Relaxed structures from a DFT study of the aqueous cleavage of the Ge-Ge bond of GeH(SiH3)2-GeH3 (a cluster model of SiGe) by OH⁻; 3 further explicit waters

They can include metastable forms and fragments. Learned potentials proposed many of the starting structures.

The reactants' complex (2 Ge, 17 H, 4 O and 2 Si atoms, charge -1, singlet), relaxed in B3LYP-D4 in a continuum of water:
25
pbc="F F F"
Si -2.062 -0.196 1.107
Ge -0.8 0.962 -0.56
Si -2.07 2.835 -1.336
Ge -0.292 -0.486 -2.457
O 1.008 0.776 2.993
O 3.187 -0.236 -0.329
O 2.057 -1.285 1.785
O 0.819 -3.164 0.448
H -3.32 -0.69 0.486
H -2.425 0.722 2.218
H -1.327 -1.358 1.664
H 0.523 1.491 0.037
H -2.402 3.757 -0.218
H -1.312 3.598 -2.363
H -3.342 2.367 -1.947
H 0.817 -1.505 -2.112
H 0.191 0.349 -3.662
H -1.551 -1.269 -2.882
H 0.809 1.392 2.273
H 1.42 -0.031 2.529
H 2.611 -0.499 -1.062
H 2.756 -0.648 0.494
H 2.749 -1.68 2.335
H 1.298 -2.441 0.977
H 0.659 -2.763 -0.419

The products' complex (2 Ge, 17 H, 4 O and 2 Si atoms, charge -1, singlet), relaxed in B3LYP-D4 in a continuum of water:
25
pbc="F F F"
Si 3.236 0.851 -0.123
Ge 0.849 0.62 0.074
Si -0.253 1.922 -1.623
Ge -3.004 0.819 1.652
O 0.395 -1.099 -0.07
O -1.441 -1.587 -1.851
O -0.411 -2.221 2.146
O 2.343 -2.686 -0.767
H 3.7 0.41 -1.466
H 3.95 0.04 0.901
H 3.642 2.273 0.054
H 0.418 1.145 1.475
H 0.072 3.366 -1.454
H 0.217 1.508 -2.973
H -1.731 1.775 -1.584
H -2.432 2.203 1.306
H -4.502 0.949 1.982
H -2.265 0.249 2.876
H -1.074 -1.621 2.517
H -2.824 -0.128 0.455
H -2.247 -1.179 -1.503
H -0.105 -1.763 1.294
H -0.735 -1.386 -1.149
H 1.589 -2.055 -0.514
H 2.61 -2.408 -1.654

An intermediate (2 Ge, 17 H, 4 O and 2 Si atoms, charge -1, singlet), relaxed in B3LYP-D4 in a continuum of water:
25
pbc="F F F"
Si -0.974 -0.503 -2.705
Ge 0.361 -0.767 -0.752
Si -0.817 -0.869 1.317
Ge -0.981 -3.566 -0.918
O 1.343 0.893 -0.657
O -0.529 2.944 -0.028
O 2.558 1.179 1.68
O 0.758 3.104 2.408
H -0.844 0.874 -3.271
H -2.408 -0.714 -2.377
H -0.582 -1.455 -3.777
H 1.61 -1.658 -0.876
H -0.418 -2.051 2.126
H -0.572 0.341 2.155
H -2.279 -0.938 1.059
H -2.421 -3.992 -0.383
H -0.158 -4.684 -0.135
H -1.069 -4.346 -2.306
H 0.712 1.638 -0.564
H -0.435 3.796 -0.479
H -0.119 3.077 0.862
H 3.452 1.519 1.527
H 2.165 1.041 0.765
H 1.445 2.412 2.226
H 0.201 2.724 3.105
